Relaxed surfaces of Sc7In3N2 (Cmmm)

Miller indices refer to the conventional cell with roughly a = 4.5 Å, b = 22.7 Å, c = 4.4 Å. A slab's termination, or an adsorbate's site, needn't be the most stable one. Unless it was free, the lattice is the bulk crystal's, which may come from another functional.

A (010) slab (3 In, 2 N and 7 Sc atoms), relaxed in r2SCAN:
12
Lattice="4.3993 0 0 0 4.4807 0 0 0 23.8425" pbc="T T F"
Sc 0 0 7.465
In 2.2 2.24 7.557
N 0 0 9.684
Sc 2.2 0 9.662
Sc 0 2.24 9.667
Sc 0 0 11.921
In 2.2 2.24 11.921
N 0 0 14.158
Sc 2.2 0 14.181
Sc 0 2.24 14.176
In 2.2 2.24 16.286
Sc 0 0 16.378

A (001) slab (9 In, 6 N and 21 Sc atoms), relaxed in r2SCAN with the first 12 atoms held:
36
Lattice="4.4807 0 0 2.2404 11.3181 0 0 0 25.8984" pbc="T T F"
Sc 0 0 11.849
N 4.481 2.225 11.849
Sc 2.24 2.291 11.849
Sc 4.481 4.471 11.849
Sc 2.24 6.847 11.849
Sc 4.481 9.027 11.849
N 2.24 9.093 11.849
In 2.24 0 14.049
Sc 4.481 2.19 14.049
In 2.24 4.422 14.049
In 4.481 6.896 14.049
Sc 2.24 9.128 14.049
Sc 0 0 7.311
Sc 2.24 2.188 7.4
N 4.481 2.228 7.449
N 2.24 9.09 7.449
Sc 4.481 9.13 7.4
Sc 4.481 4.38 7.59
Sc 2.24 6.938 7.59
In 2.24 0 9.617
In 2.24 4.38 9.634
In 4.481 6.938 9.634
Sc 4.481 2.126 9.66
Sc 2.24 9.192 9.66
Sc 4.481 4.464 16.123
Sc 2.24 6.854 16.123
Sc 0 0 16.313
Sc 2.24 2.276 16.301
N 4.481 2.254 16.303
Sc 4.481 9.042 16.301
N 2.24 9.064 16.303
In 2.24 4.62 18.285
In 4.481 6.698 18.285
In 2.24 0 18.411
Sc 4.481 2.223 18.466
Sc 2.24 9.095 18.466

A (131) slab (24 In, 16 N and 56 Sc atoms), relaxed in r2SCAN:
96
Lattice="6.2794 0 0 2.9671 24.5171 0 0 0 26.4934" pbc="T T F"
Sc 6.27 23.649 7.398
In 3.101 23.243 7.502
Sc 4.61 20.678 8.001
Sc 7.865 20.678 7.996
Sc 3.092 8.411 8.112
Sc 6.442 8.404 8.107
N 3.286 0.848 8.492
Sc 1.604 5.77 8.581
In 4.758 5.82 8.554
In 6.234 18.035 8.603
N 4.76 13.309 8.737
Sc 3.051 18.027 8.674
Sc 3.233 2.842 9.028
In 6.486 3.098 9.191
Sc 4.712 15.2 9.155
In 7.946 15.358 9.204
Sc 3.189 12.39 9.518
N 3.108 20.057 9.512
N 1.641 7.779 9.552
Sc 6.327 12.46 9.602
Sc 1.648 0.257 9.698
Sc 4.873 0.324 9.769
In 4.774 9.808 10.28
In 6.242 22.107 10.298
Sc 1.65 9.805 10.443
Sc 3.111 22.116 10.354
Sc 3.198 7.123 10.959
Sc 6.336 7.177 10.957
Sc 4.661 19.436 10.959
Sc 7.801 19.493 10.956
N 1.639 11.871 11.143
N 3.113 24.182 11.222
In 1.653 4.533 11.525
Sc 4.779 4.499 11.528
In 3.111 16.821 11.57
Sc 6.252 16.795 11.565
In 3.276 1.699 12.038
Sc 7.895 13.949 11.966
Sc 6.411 1.742 12.057
In 4.794 13.944 12.053
N 4.793 6.555 12.405
N 6.255 18.852 12.42
Sc 6.37 11.282 12.598
Sc 3.263 11.374 12.607
Sc 7.84 23.548 12.63
Sc 4.715 23.639 12.65
Sc 4.805 8.628 13.238
In 3.131 20.915 13.235
In 1.665 8.626 13.258
Sc 6.27 20.912 13.256
Sc 6.36 5.902 13.843
Sc 3.235 5.993 13.863
Sc 7.812 18.167 13.886
Sc 4.706 18.259 13.895
N 4.821 10.689 14.074
N 6.283 22.986 14.088
Sc 1.697 3.282 14.437
In 6.281 15.597 14.44
In 4.832 3.325 14.455
Sc 3.18 15.591 14.527
In 1.685 12.719 14.924
Sc 4.823 12.745 14.928
In 0.176 0.491 14.968
Sc 3.33 0.525 14.966
N 1.682 5.359 15.272
N 3.156 17.67 15.35
Sc 3.274 10.047 15.538
Sc 6.414 10.105 15.535
Sc 4.739 22.364 15.536
Sc 7.877 22.417 15.535
Sc 1.685 7.424 16.139
Sc 3.146 19.736 16.05
In 4.833 7.434 16.195
In 6.302 19.733 16.214
Sc 3.235 4.699 16.724
Sc 6.46 4.766 16.795
Sc 4.748 17.081 16.891
N 3.155 21.762 16.942
N 1.688 9.483 16.981
Sc 7.887 17.151 16.975
In 1.622 1.925 17.302
In 3.13 14.183 17.29
Sc 6.363 14.341 17.339
Sc 4.876 2.181 17.465
Sc 1.745 11.513 17.819
N 6.316 16.232 17.756
In 4.842 11.506 17.89
In 6.318 23.72 17.94
Sc 3.192 23.771 17.912
N 4.823 4.175 18.001
Sc 4.633 21.137 18.386
Sc 7.983 21.13 18.382
Sc 3.21 8.862 18.497
Sc 6.466 8.863 18.492
In 1.694 6.298 18.991
Sc 4.805 5.892 19.096

A (151) slab (12 In, 8 N and 28 Sc atoms), relaxed in r2SCAN:
48
Lattice="6.2794 0 0 -1.7137 13.7728 0 0 0 25.263" pbc="T T F"
N 0.099 1.986 7.935
Sc 4.821 0.937 8.57
Sc 1.656 0.986 8.652
Sc 0.042 3.741 8.72
Sc -0.078 9.207 8.721
Sc 3.187 9.241 8.725
In 4.69 11.948 8.698
Sc 1.536 12.059 8.667
In 3.271 3.841 8.838
Sc 4.639 6.549 8.832
In 1.554 6.568 8.792
N 3.257 0.021 9.997
N 4.702 8.369 10.101
Sc 3.23 1.868 11.25
In 0.122 1.865 11.307
In 1.562 10.19 11.265
Sc 4.712 10.193 11.328
Sc -0.004 12.897 11.251
Sc 3.149 12.969 11.279
Sc 1.574 4.745 11.424
In 4.708 4.779 11.432
Sc -0.033 7.442 11.386
Sc 3.118 7.512 11.396
N 4.712 12.029 12.584
N 1.568 6.572 12.679
In 3.285 0.05 13.831
Sc 0.139 0.084 13.839
Sc 1.567 8.408 13.935
Sc 3.162 11.09 13.867
Sc 0.033 11.16 13.877
In 1.592 2.964 13.956
Sc 4.763 2.961 14.013
Sc 3.131 5.633 13.984
Sc 0.004 5.705 14.012
In 4.717 8.412 13.998
N 1.577 10.233 15.162
N 4.736 4.808 15.266
In 4.723 0.988 16.425
Sc 1.641 12.053 16.431
Sc 1.672 1.088 16.543
Sc 0.078 9.394 16.542
Sc 3.092 9.36 16.538
In 4.726 12.034 16.471
Sc 0.058 3.843 16.611
Sc 4.743 6.543 16.595
In 1.59 6.653 16.565
Sc 3.172 3.892 16.693
N 1.614 2.843 17.327

A (111) slab (12 In, 8 N and 28 Sc atoms), relaxed in r2SCAN:
48
Lattice="6.2794 0 0 -1.5986 11.4264 0 0 0 26.736" pbc="T T F"
Sc 1.702 2.021 7.54
Sc 4.646 2.03 7.498
Sc 1.553 6.742 8.006
In 4.728 6.353 8.124
Sc 1.643 10.871 8.527
N 1.636 8.685 8.551
In -1.53 11.101 8.618
N 3.216 1.79 9.029
In 0.075 4.01 9.233
Sc 3.161 4.044 9.408
Sc 3.223 8.519 9.901
Sc 0.006 8.606 9.862
Sc 1.675 1.491 10.563
Sc 4.79 1.591 10.568
Sc 4.794 6.136 11.245
In 1.66 6.179 11.224
N 4.793 8.358 11.499
In 1.654 10.556 11.788
Sc 4.797 10.564 11.785
N 0.117 1.345 12.116
In 3.263 3.493 12.424
Sc 0.111 3.543 12.462
Sc 0.123 8.103 13.034
Sc 3.25 8.203 13.059
Sc 4.858 1.068 13.677
Sc 1.706 1.167 13.702
Sc 1.718 5.728 14.274
In 4.845 5.777 14.312
N 1.712 7.925 14.62
In 4.856 10.14 14.948
Sc 1.713 10.133 14.951
N 3.315 0.912 15.237
In 0.169 3.091 15.512
Sc 3.314 3.134 15.491
Sc 3.318 7.679 16.168
Sc 0.153 7.779 16.173
Sc 4.886 0.752 16.835
Sc 1.822 0.664 16.874
Sc 4.948 5.227 17.328
In 1.754 5.26 17.503
N 4.892 7.481 17.707
In 1.76 9.595 18.118
N 0.193 0.585 18.185
Sc 4.867 9.825 18.209
In 3.38 2.917 18.612
Sc 0.276 2.528 18.73
Sc 0.127 7.25 19.196
Sc 3.463 7.24 19.238

A (131) slab (12 In, 8 N and 28 Sc atoms), relaxed in r2SCAN with the first 19 atoms held:
48
Lattice="6.2794 0 0 1.4835 12.2585 0 0 0 25.9243" pbc="T T F"
Sc 4.796 4.513 10.96
In 1.656 4.558 10.979
In 3.255 1.671 11.478
Sc 6.395 1.717 11.497
N 4.796 6.587 11.823
Sc 6.337 11.266 12.07
Sc 3.197 11.359 12.109
In 1.656 8.641 12.678
Sc 4.796 8.641 12.678
Sc 6.395 5.923 13.247
Sc 3.255 6.016 13.286
N 4.796 10.695 13.532
Sc 1.714 3.307 13.858
In 4.853 3.353 13.877
In 0.173 0.465 14.376
Sc 3.312 0.511 14.395
N 1.714 5.381 14.721
Sc 3.255 10.06 14.968
Sc 6.395 10.154 15.007
Sc 6.433 8.452 7.544
Sc 3.083 8.45 7.551
Sc 1.576 5.806 8.027
In 4.754 5.872 7.994
N 3.27 1.066 8.189
Sc 3.24 2.961 8.553
In 6.475 3.112 8.644
Sc 1.7 0.165 9.005
N 1.633 7.815 8.987
Sc 4.84 0.239 9.081
In 4.755 9.838 9.728
Sc 1.635 9.84 9.886
Sc 3.189 7.146 10.391
Sc 6.328 7.215 10.387
N 1.613 11.892 10.621
Sc 1.687 7.449 15.572
In 4.841 7.456 15.63
Sc 3.252 4.72 16.157
Sc 6.474 4.79 16.221
N 1.681 9.513 16.427
In 1.63 1.949 16.707
Sc 4.892 2.196 16.87
Sc 1.728 11.548 17.28
N 4.84 4.194 17.43
In 4.837 11.557 17.354
Sc 3.213 8.891 17.929
Sc 6.472 8.881 17.942
In 1.706 6.32 18.426
Sc 4.818 5.904 18.528

A (121) slab (21 In, 14 N and 49 Sc atoms), relaxed in r2SCAN with the first 32 atoms held:
84
Lattice="6.2794 0 0 -0.1151 23.4907 0 0 0 25.17" pbc="T T F"
Sc 4.853 0.013 10.743
Sc 1.714 0.11 10.77
N 4.796 11.792 10.752
Sc 0.115 7.02 11.058
Sc 3.255 7.118 11.085
N 3.197 18.83 11.075
In 1.656 13.909 11.339
Sc 4.796 13.956 11.353
In 0.058 20.974 11.67
Sc 3.197 20.974 11.67
Sc 1.714 4.5 11.987
In 4.853 4.548 12.001
Sc 3.255 11.339 12.255
Sc 0.115 11.436 12.282
N 3.197 23.118 12.265
N 1.714 6.665 12.588
Sc 4.796 18.346 12.57
Sc 1.656 18.444 12.597
In 0.173 1.744 12.852
Sc 3.312 1.792 12.865
Sc 1.714 8.809 13.183
In 4.853 8.809 13.183
Sc 0.115 15.826 13.5
In 3.255 15.874 13.513
N 1.714 10.953 13.777
Sc 1.656 22.665 13.768
Sc 4.796 22.762 13.795
Sc 3.312 6.181 14.083
Sc 0.173 6.279 14.11
N 0.115 17.991 14.1
Sc 1.714 13.117 14.378
In 4.853 13.07 14.364
Sc -0.045 17.765 7.376
In 3.126 17.419 7.489
Sc 1.558 0.937 7.764
Sc 4.893 0.926 7.825
Sc -0.026 7.983 8.1
Sc 3.322 7.964 8.113
N 1.644 12.921 8.155
N 0.039 19.599 8.215
Sc 1.588 14.865 8.255
In 4.83 15.057 8.357
Sc 0.033 21.742 8.467
In 3.149 21.951 8.591
Sc 4.78 5.376 8.874
In 1.646 5.475 8.86
Sc 0.08 12.128 9.07
Sc 3.21 12.219 9.145
N 0.132 0.494 9.267
Sc 1.626 19.243 9.52
Sc 4.687 19.309 9.502
N 4.814 7.526 9.601
In 3.27 2.632 9.725
Sc 0.1 2.657 9.911
In 1.659 9.634 10.101
Sc 4.817 9.657 10.256
In 0.057 16.692 10.494
Sc 3.173 16.681 10.517
Sc 0.099 20.142 14.694
In 3.251 20.155 14.75
Sc 4.929 3.64 14.932
In 1.76 3.672 15.118
Sc 3.279 10.547 15.336
N 0.098 22.303 15.289
Sc 0.222 10.487 15.36
N 4.896 5.803 15.586
Sc 1.669 17.497 15.606
Sc 4.891 17.558 15.674
In 3.376 0.923 15.948
Sc 0.255 0.958 15.916
In 1.762 7.84 16.261
Sc 4.877 8.054 16.385
In 0.036 14.762 16.51
N 4.867 10.205 16.644
Sc 3.307 15.056 16.667
Sc 1.63 21.873 16.846
N 3.251 17.126 16.941
Sc 4.898 21.855 16.865
Sc 0.133 5.373 17.028
Sc 3.468 5.361 17.085
In 1.783 12.439 17.381
Sc 4.938 12.057 17.46
In 0.121 19.369 17.661
Sc 3.226 18.959 17.814

A (101) slab (21 In, 14 N and 49 Sc atoms), relaxed in r2SCAN:
84
Lattice="6.2794 0 0 0 22.6362 0 0 0 27.4567" pbc="T T F"
Sc 1.445 20.502 7.491
Sc 4.78 20.509 7.5
In 3.101 0.015 8.943
Sc 6.202 0.251 8.889
In 3.118 18.283 8.856
Sc 0.019 4.398 8.969
Sc 6.264 18.257 8.952
N 6.23 20.525 9.033
In 3.125 4.749 9.15
Sc 3.219 8.892 9.147
N 6.23 2.407 9.244
Sc 6.159 8.936 9.169
Sc 4.622 11.356 10.411
Sc 4.657 15.567 10.384
In 1.397 15.967 10.438
Sc 1.586 2.273 10.535
In 1.524 11.128 10.507
Sc 4.649 2.357 10.609
Sc 1.521 20.519 10.563
Sc 4.688 20.488 10.578
In 1.5 6.808 10.667
N 4.651 8.999 10.698
N 4.628 13.534 10.684
Sc 4.716 6.749 10.831
Sc 6.251 13.443 11.99
Sc 3.049 13.519 12.034
In 6.228 18.218 12.046
Sc 3.079 0.04 12.15
In 6.224 0.048 12.145
Sc 3.108 18.205 12.056
N 3.085 20.432 12.125
N 3.072 2.266 12.205
In 6.209 4.447 12.293
Sc 3.064 4.486 12.3
Sc 3.101 9.023 12.278
Sc 6.203 9.13 12.256
N 1.482 13.549 13.636
In 4.637 15.728 13.55
Sc 1.495 15.766 13.553
Sc 1.452 2.26 13.743
Sc 1.484 11.318 13.728
In 4.623 11.318 13.728
Sc 1.515 20.376 13.713
Sc 4.64 20.449 13.685
Sc 4.606 2.187 13.772
N 1.485 9.087 13.821
Sc 1.473 6.87 13.904
In 4.61 6.908 13.907
Sc 3.043 13.506 15.201
Sc 6.146 13.613 15.179
Sc 6.182 18.15 15.157
In 3.037 18.189 15.164
N 6.162 2.204 15.331
N 6.175 20.371 15.252
In 3.023 22.588 15.312
Sc 6.168 22.597 15.307
In 3.018 4.418 15.411
Sc 6.139 4.431 15.401
Sc 6.198 9.117 15.422
Sc 2.995 9.194 15.467
Sc 4.531 15.887 16.626
N 4.619 9.102 16.773
N 4.596 13.637 16.758
In 1.467 15.828 16.79
Sc 4.597 20.279 16.848
Sc 1.446 2.117 16.894
Sc 4.559 2.149 16.879
In 1.443 11.508 16.95
Sc 1.381 20.363 16.922
In 1.57 6.67 17.018
Sc 4.624 11.28 17.046
Sc 4.589 7.069 17.073
N 3.016 20.229 18.213
Sc 3.088 13.701 18.288
Sc 6.027 13.745 18.31
In 6.121 17.887 18.307
N 3.016 2.111 18.424
Sc 2.982 4.379 18.505
Sc 2.948 18.238 18.488
In 6.146 22.621 18.514
In 6.128 4.353 18.6
Sc 3.045 22.385 18.568
Sc 1.522 2.135 19.966
Sc 4.466 2.127 19.957

A (121) slab (21 In, 14 N and 49 Sc atoms), relaxed in r2SCAN with the first 31 atoms held:
84
Lattice="6.2794 0 0 -0.1151 23.4907 0 0 0 25.7824" pbc="T T F"
Sc 0.115 7.02 11.058
Sc 3.255 7.118 11.085
N 3.197 18.83 11.075
In 1.656 13.909 11.339
Sc 4.796 13.956 11.353
In 0.058 20.974 11.67
Sc 3.197 20.974 11.67
Sc 1.714 4.5 11.987
In 4.853 4.548 12.001
Sc 3.255 11.339 12.255
Sc 0.115 11.436 12.282
N 3.197 23.118 12.265
N 1.714 6.665 12.588
Sc 4.796 18.346 12.57
Sc 1.656 18.444 12.597
In 0.173 1.744 12.852
Sc 3.312 1.792 12.865
Sc 1.714 8.809 13.183
In 4.853 8.809 13.183
Sc 0.115 15.826 13.5
In 3.255 15.874 13.513
N 1.714 10.953 13.777
Sc 1.656 22.665 13.768
Sc 4.796 22.762 13.795
Sc 3.312 6.181 14.083
Sc 0.173 6.279 14.11
N 0.115 17.991 14.1
Sc 1.714 13.117 14.378
In 4.853 13.07 14.364
Sc 0.115 20.135 14.695
In 3.255 20.135 14.695
Sc -0.029 17.842 7.389
In 3.142 17.451 7.49
Sc -0.003 7.962 8.105
Sc 3.347 7.956 8.107
N 1.654 12.939 8.15
Sc 1.596 14.883 8.241
N 0.054 19.693 8.216
In 4.836 15.073 8.356
Sc 0.085 21.886 8.438
In 3.189 21.831 8.702
In 1.678 5.437 8.871
Sc 4.792 5.386 8.908
Sc 0.091 12.145 9.069
Sc 3.217 12.234 9.14
N 0.183 0.409 9.399
Sc 1.634 19.296 9.52
Sc 4.704 19.368 9.5
N 4.829 7.52 9.607
Sc 0.157 2.436 9.662
In 3.415 2.787 9.842
In 1.67 9.636 10.094
Sc 4.83 9.659 10.248
In 0.062 16.704 10.484
Sc 3.177 16.698 10.51
Sc 1.766 0.051 10.702
N 4.805 11.791 10.728
Sc 4.729 23.473 10.653
Sc 4.924 3.653 15.006
In 1.763 3.703 15.173
Sc 0.186 10.52 15.288
Sc 3.313 10.574 15.279
N 0.101 22.296 15.287
N 4.898 5.832 15.6
Sc 1.656 17.501 15.608
Sc 4.878 17.585 15.663
Sc 0.268 0.949 15.909
In 3.378 0.908 15.954
Sc 4.882 7.982 16.123
In 1.768 7.939 16.317
In 0.028 14.813 16.505
Sc 3.29 15.092 16.636
N 4.88 10.103 16.756
Sc 1.638 21.862 16.838
N 3.246 17.137 16.937
Sc 4.892 21.843 16.853
Sc 0.138 5.419 17.067
Sc 3.473 5.413 17.129
Sc 4.915 12.239 17.439
In 1.764 12.193 17.487
In 0.12 19.368 17.665
Sc 3.223 18.971 17.814
Sc 0.097 9.702 18.268
Sc 3.431 9.687 18.261

A (152) slab (18 In, 12 N and 42 Sc atoms), relaxed in r2SCAN with the first 29 atoms held:
72
Lattice="9.9831 0 0 -0.0724 12.3478 0 0 0 25.7815" pbc="T T F"
Sc 5.888 0.663 11.092
Sc 3.877 3.158 11.081
Sc 1.866 5.652 11.07
Sc 9.838 8.045 11.103
Sc 7.827 10.618 11.058
In 0.825 11.058 11.944
N 3.877 1.118 11.97
Sc 8.869 1.15 11.956
In 6.858 3.552 11.986
Sc 4.847 5.954 12.015
N 9.838 5.986 12.001
In 2.836 8.395 12.028
Sc 1.866 1.452 12.902
Sc 9.838 3.947 12.891
Sc 7.827 6.442 12.88
Sc 5.816 8.835 12.913
Sc 3.805 11.407 12.868
Sc 4.847 1.94 13.766
N 9.838 1.908 13.78
In 2.836 4.342 13.796
Sc 0.825 6.744 13.825
N 5.816 6.776 13.811
In 8.797 9.184 13.838
In 6.785 11.847 13.754
Sc 7.827 2.242 14.712
Sc 5.816 4.736 14.701
Sc 3.805 7.231 14.69
Sc 1.794 9.624 14.723
Sc 9.766 12.196 14.678
Sc 1.995 1.31 7.477
Sc 9.853 4.021 7.544
Sc 7.89 6.483 7.656
In 4.884 1.97 8.349
Sc 3.002 4.389 8.308
In 0.905 6.849 8.311
In 8.713 9.315 8.341
N 7.969 4.482 8.378
Sc 6.732 11.85 8.409
N 1.712 11.924 8.508
Sc 7.811 2.352 9.167
Sc 1.897 9.942 9.156
Sc 9.745 12.221 9.232
Sc 5.913 4.783 9.255
Sc 3.949 7.25 9.291
Sc 2.942 0.339 10.147
N 7.848 0.32 10.103
In 0.903 2.767 10.119
In 4.769 10.222 10.123
N 3.874 5.214 10.154
Sc 8.885 5.159 10.246
In 6.862 7.633 10.21
Sc 0.811 2.719 15.525
In 2.841 0.254 15.568
N 5.817 2.681 15.613
In 8.81 5.117 15.652
N 1.833 7.571 15.655
In 4.826 10.055 15.683
Sc 6.766 7.518 15.83
Sc 5.74 0.671 16.513
Sc 3.782 3.104 16.522
Sc 1.876 5.53 16.543
Sc 7.756 10.464 16.568
Sc 9.821 7.977 16.68
N 7.963 8.607 17.003
In 4.703 5.857 17.346
N 1.752 3.396 17.391
Sc 6.655 3.516 17.407
Sc 2.873 8.326 17.386
In 0.951 10.914 17.422
In 8.783 1.155 17.492
Sc 1.793 1.391 18.132
Sc 9.945 3.91 18.202
